Relaxed point defects in AgZn2GaS4 (I-42m)

Each is one defect in a periodic cell, named by the atoms that it adds and removes. Nearby atoms may have rearranged, and its site needn't be the most stable one. Unless it was free, the lattice is the bulk crystal's, which may come from another functional.

One S vacancy (Ag6Ga6S23Zn12, charge +2), loosely relaxed in r2SCAN+rVV10:
47
Lattice="2.7657 -8.2971 -5.2934 2.7657 8.2971 -5.2934 8.2971 -2.7657 5.2934" pbc="T T T"
Zn 5.598 -2.807 -7.945
S 4.338 -1.189 -6.763
S 6.825 -4.279 -6.674
S 9.797 -1.375 -6.661
S 4.16 4.247 -6.658
Ga 5.512 -5.541 -5.33
Ag 8.28 -2.833 -5.298
Ag 2.847 -2.693 -5.326
Ga 5.192 -0.324 -4.937
S 12.369 -1.265 -3.958
S 9.758 1.214 -3.961
S 6.751 4.216 -3.951
S 4.259 6.82 -3.955
S 6.81 -6.717 -3.87
S 4.316 -4.191 -3.924
S 9.819 -4.22 -3.919
S 6.857 -1.312 -3.903
S 4.18 1.303 -3.872
Zn 5.973 -8.614 -3.042
Zn 2.471 -5.091 -3.038
Zn 11.032 -2.688 -2.661
Zn 11.005 2.765 -2.692
Zn 8.315 5.456 -2.678
Zn 8.384 -5.5 -2.625
Zn 5.576 -2.759 -2.56
Zn 2.68 -0.01 -2.589
Zn 8.287 0.035 -2.595
Zn 5.564 2.736 -2.605
S 9.622 -6.992 -1.361
S 7.058 -4.052 -1.381
S 4.048 -1.475 -1.372
S 9.568 -1.469 -1.373
S 1.436 1.486 -1.353
S 9.579 4.022 -1.385
S 6.993 1.459 -1.322
Ga 8.303 -8.308 -0.074
Ga 2.747 -2.783 -0.058
Ga 8.308 -2.751 0.012
Ag 11 -0.01 0.016
Ga 8.311 2.761 0.012
Ag 11.037 5.499 -0.027
Ag 5.466 0.01 0.08
Ag 5.758 -5.307 0.257
S 9.583 -4.07 1.361
S 7 -1.493 1.376
S 9.592 1.501 1.401
Zn 8.29 0.002 2.625

One S vacancy (Ag6Ga6S23Zn12, charge -2), relaxed in r2SCAN+rVV10:
47
Lattice="2.7657 -8.2971 -5.2934 2.7657 8.2971 -5.2934 8.2971 -2.7657 5.2934" pbc="T T T"
Zn 5.522 -2.641 -7.912
S 9.692 -1.139 -6.809
S 4.35 4.114 -6.762
S 6.883 -4.139 -6.702
S 4.434 -1.082 -6.6
Ag 7.57 2.027 -5.794
Ag 2.842 -2.598 -5.398
Ga 5.603 -5.42 -5.348
Ag 13.777 -2.782 -5.265
Ag 8.356 -2.613 -5.289
Ga 11.017 -0.004 -5.328
Ag 2.855 2.776 -5.269
Ga 5.476 5.454 -5.296
Ga 5.874 0.292 -5.116
S 6.862 4.115 -4.051
S 6.913 -6.738 -4.039
S 4.264 -4.168 -4.015
S 9.662 1.308 -4.024
S 9.814 -4.179 -3.889
S 12.346 -1.213 -3.911
S 4.287 6.836 -3.92
S 4.161 1.253 -3.76
S 6.82 -1.401 -3.717
Zn 5.154 -7.749 -2.731
Zn 3.308 -5.948 -2.727
Zn 11.053 2.624 -2.655
Zn 5.519 2.762 -2.664
Zn 8.179 5.531 -2.689
Zn 8.289 -5.472 -2.638
Zn 11.164 -2.733 -2.585
Zn 8.343 -0.058 -2.626
Zn 2.705 -0.017 -2.552
Zn 5.545 -2.887 -2.54
S 9.593 -6.963 -1.357
S 7.047 1.487 -1.362
S 9.562 4.044 -1.412
S 4.017 -1.537 -1.341
S 9.592 -1.529 -1.288
S 1.452 1.542 -1.32
S 6.914 -4.241 -1.199
Ga 8.258 -2.845 0.028
Ag 5.563 -0.065 -0.046
Ga 8.296 2.795 0.018
S 9.559 -4.094 1.426
S 7.023 -1.499 1.405
S 9.608 1.526 1.387
Zn 8.296 0.044 2.657

One S vacancy (Ag6Ga6S23Zn12, charge +1, atomic moments summing to 0.5 μB), loosely relaxed in r2SCAN+rVV10:
47
Lattice="2.7657 -8.2971 -5.2934 2.7657 8.2971 -5.2934 8.2971 -2.7657 5.2934" pbc="T T T"
Zn 5.52 -2.742 -7.903
S 4.378 -1.159 -6.652
S 6.804 -4.234 -6.635
S 9.797 -1.392 -6.642
S 4.158 4.227 -6.625
Ag 2.857 -2.7 -5.356
Ga 5.503 -5.543 -5.322
Ga 5.702 0.219 -5.33
Ag 8.249 2.717 -5.282
Ga 5.513 5.519 -5.318
Ag 8.244 -2.795 -5.212
S 9.73 1.24 -3.965
S 6.763 4.187 -3.955
S 6.792 -6.744 -3.852
S 4.285 -4.227 -3.903
S 9.815 -4.229 -3.899
S 12.371 -1.275 -3.926
S 6.824 -1.234 -3.92
S 4.258 1.284 -3.888
S 4.252 6.831 -3.923
Zn 5.889 -8.547 -2.919
Zn 2.531 -5.172 -2.93
Zn 2.764 -0.028 -2.679
Zn 11.015 2.75 -2.681
Zn 8.314 5.433 -2.69
Zn 8.349 -5.478 -2.609
Zn 11.097 -2.766 -2.598
Zn 5.558 -2.691 -2.65
Zn 8.283 -0.03 -2.606
Zn 5.495 2.736 -2.585
S 9.596 -7.011 -1.356
S 6.961 -4.071 -1.373
S 4.04 -1.486 -1.359
S 9.587 -1.5 -1.355
S 1.477 1.456 -1.386
S 9.578 4.009 -1.369
S 6.997 1.458 -1.338
Ga 8.285 -8.311 -0.035
Ga 8.283 -2.788 -0.012
Ga 8.286 2.737 0.016
Ag 11.013 -0.057 0.093
Ag 5.477 0.016 0.054
S 9.573 -4.09 1.353
S 6.994 -1.505 1.369
S 9.581 1.5 1.417
Zn 8.293 -0.016 2.64
Ag 8.283 -2.786 5.246

One S vacancy (Ag6Ga6S23Zn12, charge -1, atomic moments summing to 0.6 μB), relaxed in r2SCAN+rVV10:
47
Lattice="2.7657 -8.2971 -5.2934 2.7657 8.2971 -5.2934 8.2971 -2.7657 5.2934" pbc="T T T"
Ag 5.51 -0.003 -10.529
Zn 5.545 -2.67 -7.917
S 6.862 -4.186 -6.683
S 9.764 -1.23 -6.739
S 4.285 4.199 -6.727
S 4.384 -1.138 -6.613
Ag 7.539 1.997 -5.916
Ag 2.827 -2.669 -5.354
Ga 5.581 -5.481 -5.321
Ag 8.337 -2.689 -5.267
Ga 11.061 0.001 -5.293
Ag 2.8 2.783 -5.279
Ga 5.508 5.502 -5.285
Ga 5.774 0.23 -5.239
S 9.637 1.321 -4.072
S 6.874 4.103 -4.085
S 6.876 -6.775 -3.972
S 4.275 -4.198 -3.975
S 9.807 -4.204 -3.876
S 12.389 -1.206 -3.852
S 4.322 6.874 -3.867
S 6.815 -1.33 -3.812
S 4.205 1.281 -3.841
Zn 11.014 2.691 -2.71
Zn 5.532 2.778 -2.674
Zn 8.244 5.481 -2.715
Zn 5.425 -7.997 -2.551
Zn 3.073 -5.647 -2.556
Zn 8.281 -5.479 -2.612
Zn 5.569 -2.83 -2.58
Zn 11.13 -2.732 -2.595
Zn 2.743 -0.005 -2.609
Zn 8.323 -0.021 -2.645
S 9.599 -6.988 -1.361
S 4.032 -1.508 -1.359
S 7.04 1.505 -1.367
S 9.588 4.052 -1.385
S 9.572 -1.503 -1.327
S 1.471 1.506 -1.339
S 6.907 -4.195 -1.231
Ga 8.256 -2.821 0.004
Ag 5.553 -0.021 -0.039
Ga 8.301 2.791 0.023
S 9.569 -4.07 1.392
S 7.015 -1.49 1.382
S 9.605 1.523 1.401
Zn 8.302 0.013 2.652

One Ga vacancy (Ag6Ga5S24Zn12, charge -3), relaxed in r2SCAN+rVV10:
47
Lattice="2.7657 -8.2971 -5.2934 2.7657 8.2971 -5.2934 8.2971 -2.7657 5.2934" pbc="T T T"
Ag 5.517 -0.015 -10.532
Zn 5.423 -2.686 -7.885
S 6.809 -4.202 -6.674
S 9.766 -1.264 -6.707
S 4.254 4.216 -6.675
S 4.334 -1.188 -6.639
S 6.721 1.186 -6.65
Ag 2.832 -2.667 -5.414
Ag 8.198 2.658 -5.392
Ga 5.527 -5.458 -5.295
Ga 11.04 -0.007 -5.297
Ga 5.536 5.506 -5.297
Ag 8.215 -2.654 -5.214
Ag 2.875 2.678 -5.18
S 6.832 -6.792 -3.964
S 9.764 -4.231 -3.966
S 4.25 -4.192 -3.92
S 12.322 -1.255 -3.917
S 6.733 -1.196 -3.944
S 4.333 1.178 -3.931
S 9.759 1.268 -3.91
S 6.812 4.218 -3.91
S 4.269 6.784 -3.921
Zn 8.301 -5.51 -2.668
Zn 5.647 -2.692 -2.694
Zn 8.242 -0.146 -2.687
Zn 2.841 0.102 -2.674
Zn 5.404 2.693 -2.689
Zn 8.269 5.525 -2.659
Zn 5.445 -8.182 -2.62
Zn 2.892 -5.596 -2.609
Zn 11.133 -2.863 -2.587
Zn 11.069 2.731 -2.643
S 9.575 -7.002 -1.371
S 4.04 -1.511 -1.367
S 7.032 1.486 -1.403
S 9.577 4.046 -1.371
S 7.018 -4.087 -1.328
S 9.62 -1.498 -1.343
S 1.458 1.5 -1.332
Ga 8.34 -2.793 0.002
Ag 5.55 -0.012 -0.047
Ga 8.272 2.741 -0.007
S 9.581 1.461 1.34
S 9.595 -4.055 1.418
S 7.027 -1.497 1.372
Zn 8.304 0.013 2.649

One Ga vacancy (Ag6Ga5S24Zn12, charge -2, atomic moments summing to 0.7 μB), relaxed in r2SCAN+rVV10:
47
Lattice="2.7657 -8.2971 -5.2934 2.7657 8.2971 -5.2934 8.2971 -2.7657 5.2934" pbc="T T T"
Ag 5.526 0 -10.55
Zn 5.431 -2.68 -7.902
S 6.808 -4.2 -6.672
S 9.756 -1.261 -6.705
S 4.338 -1.173 -6.652
S 6.719 1.185 -6.663
S 4.251 4.201 -6.672
Ag 2.846 -2.662 -5.405
Ag 8.202 2.646 -5.388
Ga 5.529 -5.475 -5.296
Ga 11.039 0.002 -5.305
Ga 5.524 5.496 -5.292
Ag 8.187 -2.622 -5.223
Ag 2.882 2.647 -5.185
S 6.827 -6.799 -3.959
S 9.749 -4.21 -3.968
S 4.246 -4.201 -3.928
S 12.325 -1.252 -3.933
S 6.706 -1.171 -3.902
S 4.379 1.156 -3.918
S 9.757 1.272 -3.908
S 6.809 4.21 -3.913
S 4.261 6.786 -3.93
Zn 8.3 -5.519 -2.671
Zn 5.612 -2.718 -2.673
Zn 8.252 -0.1 -2.654
Zn 2.855 0.073 -2.657
Zn 5.438 2.709 -2.665
Zn 8.266 5.525 -2.66
Zn 5.444 -8.197 -2.638
Zn 2.873 -5.6 -2.624
Zn 11.139 -2.844 -2.615
Zn 11.071 2.735 -2.639
S 9.583 -6.994 -1.373
S 4.041 -1.52 -1.361
S 1.476 1.495 -1.356
S 7.027 1.487 -1.382
S 9.579 4.053 -1.374
S 7.009 -4.086 -1.34
S 9.617 -1.507 -1.348
Ga 8.331 -2.797 0.009
Ag 5.544 -0.016 -0.033
Ga 8.283 2.757 -0.007
S 9.592 1.454 1.339
S 9.604 -4.055 1.417
S 7.023 -1.499 1.373
Zn 8.299 0.007 2.647

One interstitial S atom (Ag6Ga6S25Zn12, charge -2), loosely relaxed in r2SCAN+rVV10:
49
Lattice="2.7657 -8.2971 -5.2934 2.7657 8.2971 -5.2934 8.2971 -2.7657 5.2934" pbc="T T T"
Zn 5.54 2.758 -7.898
Zn 5.872 -2.508 -7.753
S 9.827 -1.337 -6.659
S 4.264 4.31 -6.713
S 4.313 -1.224 -6.619
S 6.85 1.298 -6.62
S 6.916 -4.19 -6.495
Ga 5.534 -5.526 -5.285
Ag 2.839 -2.758 -5.33
Ga 11.098 -0.038 -5.282
Ga 5.541 0.049 -5.23
Ag 8.326 2.812 -5.219
Ag 8.473 -2.752 -5.133
S 4.037 1.264 -4.06
S 6.572 4.217 -4.054
S 6.856 -6.789 -3.946
S 4.232 -4.27 -3.911
S 9.911 -4.326 -3.867
S 6.798 -1.311 -3.919
S 12.359 -1.304 -3.863
S 9.778 1.208 -3.925
S 4.366 7.038 -3.936
Zn 5.164 2.816 -2.825
Zn 8.389 -5.57 -2.672
Zn 2.657 -0.025 -2.704
Zn 11.008 2.754 -2.68
Zn 5.677 -8.229 -2.583
Zn 5.535 -2.802 -2.647
Zn 11.038 -2.774 -2.584
Zn 8.184 0.014 -2.552
Zn 8.111 5.057 -2.561
S 7.004 1.868 -1.961
S 4.058 -1.424 -1.455
S 7.013 -4.126 -1.442
S 9.493 -1.548 -1.353
S 1.466 1.501 -1.379
S 9.609 -7.028 -1.315
S 9.575 3.855 -1.224
Ag 5.399 0.422 -0.558
Ga 2.743 -2.623 -0.058
Ag 10.927 0.123 -0.142
Ag 10.982 5.518 -0.068
Ga 8.149 -2.826 0.072
Ga 8.394 2.447 0.169
S 7.608 0.424 0.571
S 9.575 -4.136 1.319
S 6.809 -2.021 1.603
S 10.115 1.71 1.626
Zn 8.498 0.21 2.612

One interstitial S atom (Ag6Ga6S25Zn12, charge -1, atomic moments summing to 0.8 μB), relaxed in r2SCAN+rVV10:
49
Lattice="2.7657 -8.2971 -5.2934 2.7657 8.2971 -5.2934 8.2971 -2.7657 5.2934" pbc="T T T"
Zn 5.522 2.761 -7.916
Zn 5.882 -2.465 -7.718
S 9.805 -1.298 -6.662
S 4.233 4.309 -6.735
S 4.281 -1.217 -6.616
S 6.834 1.304 -6.65
S 6.901 -4.194 -6.52
Ga 5.58 -5.547 -5.261
Ga 11.094 -0.02 -5.28
Ag 8.448 -2.751 -5.167
Ag 2.831 -2.704 -5.248
Ga 5.53 0.062 -5.25
S 6.925 -6.857 -3.997
S 4.062 1.279 -4.036
S 6.593 4.171 -4.022
S 4.369 7.023 -3.954
S 4.246 -4.288 -3.915
S 9.883 -4.318 -3.887
S 6.787 -1.301 -3.944
S 12.353 -1.302 -3.893
S 9.745 1.243 -3.949
Zn 5.226 2.796 -2.79
Zn 8.381 -5.595 -2.7
Zn 5.52 -2.785 -2.668
Zn 2.654 0.022 -2.706
Zn 10.983 2.765 -2.695
Zn 5.66 -8.2 -2.618
Zn 11.046 -2.766 -2.619
Zn 8.205 0.023 -2.642
Zn 8.049 5.196 -2.553
S 6.845 1.638 -1.719
S 7.014 -4.14 -1.509
S 4.005 -1.443 -1.473
S 9.5 -1.522 -1.401
S 9.607 -6.965 -1.267
S 1.465 1.516 -1.345
S 9.494 3.893 -1.315
Ag 5.675 -0.128 -0.207
Ga 2.728 -2.681 -0.051
Ag 10.96 0.094 -0.13
Ag 10.955 5.483 -0.087
Ag 5.549 -5.466 0.012
Ga 8.167 -2.832 -0.04
Ga 8.307 2.497 0.109
S 7.845 0.388 0.777
S 9.512 -4.058 1.345
S 6.627 -1.986 1.318
S 10.142 1.815 1.54
Zn 8.693 0.457 2.842

One interstitial Zn atom (Ag6Ga6S24Zn13, charge +2), loosely relaxed in r2SCAN+rVV10:
49
Lattice="2.7657 -8.2971 -5.2934 2.7657 8.2971 -5.2934 8.2971 -2.7657 5.2934" pbc="T T T"
Ag 5.525 0 -10.562
Zn 5.535 -2.762 -7.958
Zn 8.117 0.022 -7.918
S 6.832 -4.249 -6.704
S 4.251 -1.298 -6.689
S 9.8 -1.26 -6.677
S 4.257 4.253 -6.675
S 6.788 1.327 -6.626
Ga 5.516 -5.492 -5.378
Ga 5.504 -0.001 -5.306
Ag 2.786 2.779 -5.31
Ag 8.304 2.766 -5.278
Ag 8.236 -2.819 -5.25
Ag 2.816 -2.701 -5.221
Ga 11.062 0.009 -5.153
S 6.826 -1.261 -3.952
S 6.793 -6.766 -3.86
S 4.259 -4.276 -3.949
S 9.815 -4.209 -3.942
S 12.371 -1.291 -3.894
S 4.233 1.278 -3.939
S 9.758 1.308 -3.89
S 6.794 4.226 -3.926
S 4.249 6.805 -3.932
Zn 8.303 -8.295 -2.878
Zn 5.526 -2.739 -2.716
Zn 2.783 -0.02 -2.698
Zn 5.518 2.732 -2.671
Zn 2.766 -5.513 -2.638
Zn 8.293 -5.328 -2.647
Zn 11.08 -2.751 -2.618
Zn 8.277 0.002 -2.647
Zn 11.071 2.756 -2.624
Zn 8.307 5.341 -2.633
S 9.564 -7.014 -1.381
S 6.95 -4.007 -1.36
S 4.036 -1.51 -1.414
S 9.587 -1.452 -1.383
S 7.015 1.493 -1.38
S 1.516 1.411 -1.347
S 9.617 4.023 -1.324
Ag 5.494 0.006 -0.163
Ga 8.337 -2.778 -0.08
Ga 2.77 -2.772 -0.01
Ga 8.301 2.742 0.008
S 9.538 -4.042 1.361
S 7.041 -1.514 1.432
S 9.594 1.474 1.372
Zn 8.469 -0.021 2.677

One interstitial Zn atom (Ag6Ga6S24Zn13, charge +1, atomic moments summing to 0.7 μB), relaxed in r2SCAN+rVV10:
49
Lattice="2.7657 -8.2971 -5.2934 2.7657 8.2971 -5.2934 8.2971 -2.7657 5.2934" pbc="T T T"
Zn 5.542 -2.751 -7.983
Zn 8.185 0.028 -7.912
S 6.8 -4.236 -6.719
S 4.263 -1.279 -6.716
S 9.767 -1.295 -6.567
S 6.811 1.325 -6.619
S 4.247 4.25 -6.628
Ga 5.458 -5.457 -5.366
Ag 2.778 -8.286 -5.28
Ag 2.842 -2.68 -5.257
Ga 5.51 0.001 -5.308
Ag 8.214 -2.847 -5.237
Ga 11.074 0.014 -5.142
S 6.738 -6.748 -3.934
S 4.215 -4.227 -3.925
S 9.8 -4.249 -3.936
S 6.806 -1.268 -3.937
S 12.4 -1.277 -3.885
S 4.23 1.272 -3.935
S 9.767 1.316 -3.874
S 6.811 4.245 -3.908
S 4.27 6.828 -3.93
Zn 8.276 -8.31 -2.872
Zn 8.28 -5.431 -2.672
Zn 5.534 -2.759 -2.684
Zn 11.082 -2.759 -2.67
Zn 2.767 -0.015 -2.672
Zn 8.287 -0.014 -2.654
Zn 5.504 2.754 -2.673
Zn 2.774 -5.493 -2.606
Zn 11.086 2.762 -2.608
Zn 8.314 5.41 -2.617
S 6.997 -4.042 -1.386
S 4.045 -1.5 -1.403
S 9.601 -1.486 -1.417
S 1.476 1.454 -1.391
S 7.015 1.496 -1.411
S 9.587 -7.001 -1.315
S 9.612 4.034 -1.324
Ag 5.516 0.011 -0.168
Ga 8.376 -2.818 -0.062
Ag 5.556 -5.507 0.016
Ga 2.788 -2.759 0.003
Ag 11.046 -0.013 -0.012
Ga 8.29 2.74 -0.008
S 9.588 -4.085 1.376
S 7.057 -1.557 1.362
S 9.58 1.482 1.365
Zn 8.385 -0.022 2.628

One interstitial Ga atom (Ag6Ga7S24Zn12, charge +3), loosely relaxed in r2SCAN+rVV10:
49
Lattice="2.7657 -8.2971 -5.2934 2.7657 8.2971 -5.2934 8.2971 -2.7657 5.2934" pbc="T T T"
Ag 5.513 -0.007 -10.552
Zn 5.531 -2.757 -7.952
Zn 8.025 0.008 -7.908
S 6.852 -4.245 -6.719
S 4.24 -1.306 -6.681
S 9.827 -1.243 -6.724
S 4.258 4.259 -6.688
S 6.77 1.345 -6.614
Ga 5.517 -5.474 -5.425
Ga 5.496 -0.003 -5.307
Ag 2.803 2.788 -5.318
Ag 8.309 2.759 -5.281
Ag 8.226 -2.824 -5.234
Ag 2.825 -2.689 -5.17
Ga 11.06 0.016 -5.117
S 4.283 -4.291 -3.958
S 6.831 -1.257 -3.961
S 9.835 -4.173 -3.948
S 12.388 -1.281 -3.898
S 4.219 1.267 -3.946
S 9.75 1.317 -3.885
S 6.781 4.205 -3.94
S 4.241 6.788 -3.944
S 6.796 -6.768 -3.791
Ga 8.304 -8.293 -2.89
Zn 8.293 -5.229 -2.653
Zn 5.522 -2.716 -2.727
Zn 2.792 -0.043 -2.712
Zn 5.511 2.71 -2.69
Zn 2.768 -5.499 -2.639
Zn 11.104 -2.726 -2.606
Zn 8.267 0.005 -2.649
Zn 11.068 2.755 -2.623
Zn 8.306 5.237 -2.638
S 9.548 -7.032 -1.428
S 4.041 -1.506 -1.403
S 9.593 -1.432 -1.389
S 7 1.484 -1.372
S 6.922 -3.985 -1.349
S 1.535 1.375 -1.331
S 9.624 3.996 -1.299
Ga 8.358 -2.777 -0.122
Ag 5.479 0.01 -0.149
Ga 2.769 -2.782 -0.018
Ga 8.287 2.727 0.018
S 9.512 -4.03 1.352
S 9.611 1.478 1.363
S 7.032 -1.515 1.496
Zn 8.563 -0.035 2.669

One interstitial Ga atom (Ag6Ga7S24Zn12, charge +1), relaxed in r2SCAN+rVV10:
49
Lattice="2.7657 -8.2971 -5.2934 2.7657 8.2971 -5.2934 8.2971 -2.7657 5.2934" pbc="T T T"
Zn 5.51 -2.769 -7.905
Zn 8.24 -0.014 -7.846
S 6.82 -4.24 -6.654
S 4.266 -1.275 -6.637
S 9.81 -1.322 -6.554
S 6.84 1.311 -6.609
S 4.29 4.237 -6.617
Ga 5.485 -5.475 -5.302
Ga 5.544 0.01 -5.272
Ag 2.806 -8.227 -5.223
Ag 8.275 -2.796 -5.237
Ga 11.103 0.007 -5.228
Ga 5.535 5.546 -5.247
S 6.775 -6.707 -3.869
S 4.219 -4.223 -3.926
S 9.81 -4.24 -3.894
S 6.843 -1.258 -3.905
S 12.375 -1.267 -3.854
S 4.25 1.308 -3.928
S 9.816 1.295 -3.89
S 6.852 4.234 -3.873
S 4.216 6.81 -3.873
Zn 5.578 -2.785 -2.716
Zn 2.705 0.033 -2.748
Zn 5.525 2.783 -2.652
Zn 2.805 -5.52 -2.606
Zn 8.343 -5.486 -2.603
Zn 11.092 -2.765 -2.611
Zn 8.364 -0.025 -2.647
Zn 8.382 5.345 -2.419
S 3.998 -1.522 -1.531
S 9.569 -7.031 -1.372
S 6.996 -4.044 -1.374
S 1.501 1.473 -1.365
S 7.137 1.549 -1.428
S 9.597 -1.496 -1.35
S 9.711 3.973 -1.227
Ag 5.079 0.592 -0.684
Ag 5.576 -5.524 0.049
Ag 11.059 -5.537 -0.042
Ga 8.311 -2.8 -0.02
Ag 11.053 0.018 -0.008
Ga 8.338 2.741 0.096
Ga 4.686 -1.087 1.199
S 9.576 -4.088 1.344
S 9.594 1.438 1.435
S 7.095 -1.592 1.481
Zn 8.358 -5.562 2.676
Zn 8.302 -0.004 2.694

One interstitial Ga atom (Ag6Ga7S24Zn12, charge +2, atomic moments summing to 0.7 μB), loosely relaxed in r2SCAN+rVV10:
49
Lattice="2.7657 -8.2971 -5.2934 2.7657 8.2971 -5.2934 8.2971 -2.7657 5.2934" pbc="T T T"
Ag 5.532 0.005 -10.562
Zn 5.543 -2.751 -7.967
Zn 8.097 0.044 -7.914
Zn 5.527 2.804 -7.9
S 6.819 -4.234 -6.708
S 4.256 -1.285 -6.705
S 9.791 -1.267 -6.636
S 6.782 1.339 -6.602
S 4.246 4.253 -6.637
Ga 5.46 -5.433 -5.379
Ag 2.82 -2.702 -5.264
Ga 5.497 -0.002 -5.295
Ag 8.313 2.776 -5.265
Ag 8.232 -2.818 -5.245
Ga 11.069 0.016 -5.13
S 9.818 -4.212 -3.951
S 6.706 -6.691 -3.873
S 4.215 -4.235 -3.933
S 6.821 -1.263 -3.942
S 12.397 -1.277 -3.891
S 4.22 1.268 -3.925
S 9.76 1.311 -3.873
S 6.798 4.231 -3.909
S 4.259 6.815 -3.933
Ga 8.283 -8.309 -2.946
Zn 8.28 -5.329 -2.679
Zn 5.534 -2.745 -2.704
Zn 2.774 -0.024 -2.675
Zn 5.501 2.738 -2.673
Zn 11.093 -2.743 -2.649
Zn 8.285 -0.014 -2.64
Zn 11.084 2.754 -2.613
Zn 8.33 5.328 -2.625
S 9.565 -7.023 -1.375
S 6.964 -4.026 -1.364
S 4.043 -1.513 -1.402
S 9.6 -1.48 -1.396
S 7.016 1.496 -1.393
S 1.506 1.428 -1.35
S 9.629 4.014 -1.309
Ag 5.485 0.028 -0.199
Ga 8.387 -2.836 -0.084
Ga 2.781 -2.77 0.002
Ag 11.065 -0.011 -0.011
Ga 8.299 2.734 0.004
S 9.579 -4.085 1.366
S 7.108 -1.596 1.411
S 9.6 1.481 1.367
Zn 8.479 -0.049 2.628

S in place of one Ag atom (Ag5Ga6S25Zn12, charge +1), loosely relaxed in r2SCAN+rVV10:
48
Lattice="2.7657 -8.2971 -5.2934 2.7657 8.2971 -5.2934 8.2971 -2.7657 5.2934" pbc="T T T"
Zn 5.475 -2.79 -7.98
S 6.796 -4.256 -6.719
S 4.237 -1.269 -6.734
S 9.778 -1.297 -6.723
S 6.783 1.278 -6.666
S 4.225 4.221 -6.678
Ag 8.289 -2.761 -5.342
Ag 2.777 -2.711 -5.31
Ga 5.489 -0.006 -5.303
Ag 8.308 2.736 -5.302
Ga 5.563 5.444 -5.334
Ga 5.597 -5.439 -5.217
S 3.208 -7.787 -4.934
S 9.768 -4.268 -3.995
S 6.803 -1.29 -3.967
S 12.341 -1.179 -3.988
S 6.824 -6.798 -3.898
S 4.248 -4.186 -3.918
S 4.183 1.248 -3.893
S 9.769 1.252 -3.921
S 6.809 4.191 -3.916
S 4.308 6.755 -3.948
Zn 8.304 -5.476 -2.663
Zn 11.04 -2.809 -2.731
Zn 2.781 -0.156 -2.686
Zn 8.267 -0.028 -2.671
Zn 5.519 -8.279 -2.641
Zn 2.807 -5.483 -2.632
Zn 5.564 -2.739 -2.648
Zn 5.528 2.71 -2.645
Zn 10.988 2.757 -2.6
Zn 8.313 5.419 -2.599
S 9.576 -6.958 -1.378
S 7.005 -4.045 -1.372
S 9.594 -1.509 -1.429
S 6.973 1.409 -1.374
S 4.07 -1.506 -1.342
S 9.6 4.03 -1.293
S 1.44 1.494 -1.235
Ga 8.227 -8.244 -0.101
Ga 8.286 2.712 -0.055
Ga 8.316 -2.77 -0.019
Ag 11.043 -0.034 -0.024
Ag 5.522 -0.031 0.064
S 9.535 -4.088 1.388
S 6.996 -1.555 1.389
S 9.548 1.418 1.371
Zn 8.145 0.033 2.572

S in place of one Ag atom (Ag5Ga6S25Zn12, charge +2, atomic moments summing to 0.7 μB), loosely relaxed in r2SCAN+rVV10:
48
Lattice="2.7657 -8.2971 -5.2934 2.7657 8.2971 -5.2934 8.2971 -2.7657 5.2934" pbc="T T T"
Zn 8.261 -0.074 -7.951
Zn 5.518 -2.813 -7.949
S 6.758 -4.341 -6.691
S 4.267 -1.293 -6.704
S 9.796 -1.343 -6.725
S 6.824 1.246 -6.658
S 4.254 4.204 -6.658
Ag 8.222 -2.766 -5.387
Ag 2.77 -2.711 -5.293
Ga 5.496 0.006 -5.285
Ga 5.555 5.449 -5.268
S 2.778 -7.767 -5.249
Ga 5.561 -5.432 -5.13
S 12.478 -1.136 -4.078
S 9.742 -4.246 -4.02
S 6.81 -1.287 -3.958
S 6.78 -6.82 -3.867
S 4.259 -4.121 -3.86
S 9.823 1.215 -3.916
S 4.191 1.257 -3.889
S 6.835 4.151 -3.921
S 4.27 6.706 -3.913
Zn 8.257 -5.451 -2.682
Zn 2.876 -0.228 -2.737
Zn 8.296 -0.054 -2.684
Zn 8.325 5.441 -2.676
Zn 10.994 -2.934 -2.624
Zn 5.586 -2.688 -2.58
Zn 5.54 2.704 -2.633
Zn 11.084 2.717 -2.639
Zn 2.917 -5.444 -2.541
S 9.558 -6.894 -1.403
S 9.639 -1.502 -1.429
S 7.023 1.413 -1.39
S 9.573 3.954 -1.378
S 7.018 -4.025 -1.346
S 4.076 -1.486 -1.276
S 1.293 1.617 -1.196
Ga 8.218 -8.213 -0.181
Ag 5.589 -5.588 -0.023
Ga 8.334 -2.739 -0.019
Ag 11.051 -0.024 -0.007
Ga 8.28 2.696 -0.003
Ag 5.536 0.048 0.065
S 9.549 -4.055 1.394
S 7.013 -1.513 1.372
S 9.568 1.433 1.38
Zn 8.128 0.093 2.563

S in place of one Zn atom (Ag6Ga6S25Zn11, charge +2), loosely relaxed in r2SCAN+rVV10:
48
Lattice="2.7657 -8.2971 -5.2934 2.7657 8.2971 -5.2934 8.2971 -2.7657 5.2934" pbc="T T T"
Zn 8.297 -0.058 -7.967
Zn 5.535 -2.811 -7.941
S 5.363 2.908 -7.944
S 4.262 4.196 -6.756
S 6.817 -4.255 -6.656
S 4.28 -1.295 -6.686
S 9.79 -1.316 -6.68
S 6.91 1.183 -6.559
Ga 5.541 -5.562 -5.31
Ag 8.321 -2.788 -5.312
Ag 2.804 2.758 -5.303
Ag 13.791 -2.702 -5.231
Ga 5.529 -0.055 -5.246
S 4.282 -4.128 -3.978
S 4.225 6.771 -3.964
S 6.783 -6.814 -3.898
S 9.785 -4.27 -3.934
S 6.838 -1.333 -3.913
S 12.279 -1.273 -3.908
S 9.77 1.247 -3.916
S 4.252 1.275 -3.918
S 6.85 4.202 -3.905
Zn 8.286 -5.532 -2.66
Zn 10.992 -2.866 -2.564
Zn 5.585 -2.741 -2.573
Zn 2.744 0.034 -2.629
Zn 8.273 -0.031 -2.632
Zn 5.526 2.747 -2.622
S 9.607 -7.001 -1.401
S 7.035 -4.059 -1.351
S 4.052 -1.463 -1.383
S 9.598 -1.479 -1.362
S 1.448 1.484 -1.36
S 7.021 1.471 -1.382
S 9.601 4.079 -1.333
Ga 8.262 -8.239 -0.085
Ag 5.567 -5.565 -0.021
Ag 11.046 -5.499 -0.032
Ga 8.299 -2.75 0.01
Ag 5.523 0.034 0.016
Ga 8.299 2.744 -0.008
Ga 2.914 -2.712 0.079
S 9.617 1.462 1.331
S 9.592 -4.045 1.381
S 7.01 -1.469 1.358
Zn 8.136 -5.416 2.496
Zn 5.564 -2.765 2.634
Zn 8.31 0.001 2.612
